Relaxed surfaces of NMg2F23Li6Ba8 (Imm2)

Miller indices refer to the conventional cell with roughly a = 8.0 Å, b = 8.0 Å, c = 16.4 Å. A slab's termination, or an adsorbate's site, needn't be the most stable one. Unless it was free, the lattice is the bulk crystal's, which may come from another functional.

A (112) slab (24 Ba, 69 F, 18 Li, 6 Mg and 3 N atoms), relaxed in r2SCAN with the first 44 atoms held:
120
Lattice="9.9962 0 0 0.0516 11.3 0 0 0 29.8555" pbc="T T F"
Li 4.827 0.024 12.61
Li 9.872 2.848 12.634
Li 4.781 5.674 12.561
Li 9.862 8.499 12.609
F 8.963 1.443 13.71
Ba 1.687 5.732 13.733
F 8.97 9.887 13.685
F 6.631 0.015 13.846
Ba 6.65 2.904 13.776
F 9.134 4.228 13.805
F 6.655 5.665 13.845
F 9.104 7.099 13.782
F 1.615 8.491 13.807
F 4.186 9.905 13.85
F 4.121 1.455 13.868
F 1.697 2.84 13.881
F 4.19 4.204 13.932
F 4.22 7.108 13.922
Ba 6.606 8.427 13.877
Ba 1.589 11.249 13.914
Mg 8.322 0.008 15.005
Mg 3.333 2.833 15.002
Li 3.384 8.483 15.02
Li 8.419 5.657 15.054
F 7.316 1.43 16.044
N 9.954 0 16.123
F 4.958 2.825 16.116
F 7.472 4.217 16.146
Ba 5.067 5.711 16.105
Ba 0.079 8.585 16.1
F 7.388 9.874 16.064
F 2.635 1.461 16.182
Ba 9.974 2.715 16.208
F 2.568 4.21 16.153
F 0.045 5.65 16.165
F 2.574 7.06 16.184
F 7.521 7.088 16.177
F 5.051 8.475 16.162
F 2.67 9.857 16.201
Ba 5.021 11.239 16.209
Li 1.613 11.293 17.222
Li 6.643 2.818 17.27
Li 1.659 5.643 17.271
Li 6.705 8.467 17.295
Li 8.059 0.034 8.402
Li 3.063 2.828 8.406
F 2.041 4.153 8.86
F 2.327 1.388 9.034
F 7.282 1.436 9.047
F 2.159 7.088 8.99
F 9.733 11.297 9.048
F 4.668 2.879 9.133
F 7.251 9.973 9.07
F 7.473 7.176 9.249
Ba 0.055 8.478 9.226
Ba 9.62 2.96 9.272
F 7.344 4.233 9.316
F 9.837 5.649 9.33
F 4.889 8.507 9.347
F 2.349 9.906 9.334
Ba 4.859 5.703 9.384
Ba 4.622 11.238 9.352
Li 6.44 2.841 10.189
Mg 1.603 5.644 10.202
Mg 6.599 8.533 10.239
Li 1.454 0.044 10.258
N 3.257 5.622 11.333
F 5.691 1.38 11.407
F 0.64 1.472 11.382
F 0.635 4.214 11.409
F 0.635 7.119 11.409
F 8.231 8.615 11.362
F 5.819 9.928 11.441
F 3.234 0.056 11.487
Ba 8.216 0.083 11.529
F 8.219 2.792 11.472
Ba 3.25 2.993 11.544
Ba 8.191 5.634 11.51
F 5.912 7.168 11.511
Ba 3.198 8.367 11.534
F 0.636 9.924 11.451
F 5.819 4.193 11.552
F 5.669 4.194 18.3
F 3.336 0.01 18.43
Ba 8.386 0.055 18.401
F 5.828 1.387 18.368
F 8.333 2.788 18.441
F 5.774 7.043 18.355
F 5.976 9.888 18.406
Ba 3.419 2.716 18.513
F 1.044 4.211 18.48
F 3.411 5.61 18.467
F 0.922 7.104 18.494
F 8.498 8.491 18.523
F 1.004 1.43 18.635
Ba 8.409 5.573 18.584
Ba 3.526 8.541 18.554
F 0.949 9.861 18.592
Mg 5.085 5.563 19.68
Mg 0.107 8.495 19.716
Li 0.291 2.702 19.911
Li 5.323 11.28 19.886
N 6.839 5.557 20.614
F 4.123 6.98 20.634
F 4.058 4.21 20.738
F 9.552 4.174 20.728
Ba 1.68 5.667 20.668
F 1.765 8.483 20.712
F 4.269 9.913 20.668
Ba 2.011 11.21 20.68
F 6.864 0.135 20.845
F 9.417 7.07 20.759
F 9.443 1.304 20.942
F 4.255 1.41 20.852
Ba 7.148 3.193 20.946
F 9.344 9.876 20.858
F 1.883 2.696 21.012
Ba 6.752 7.91 20.993
Li 8.496 11.279 21.494
Li 3.518 2.787 21.592
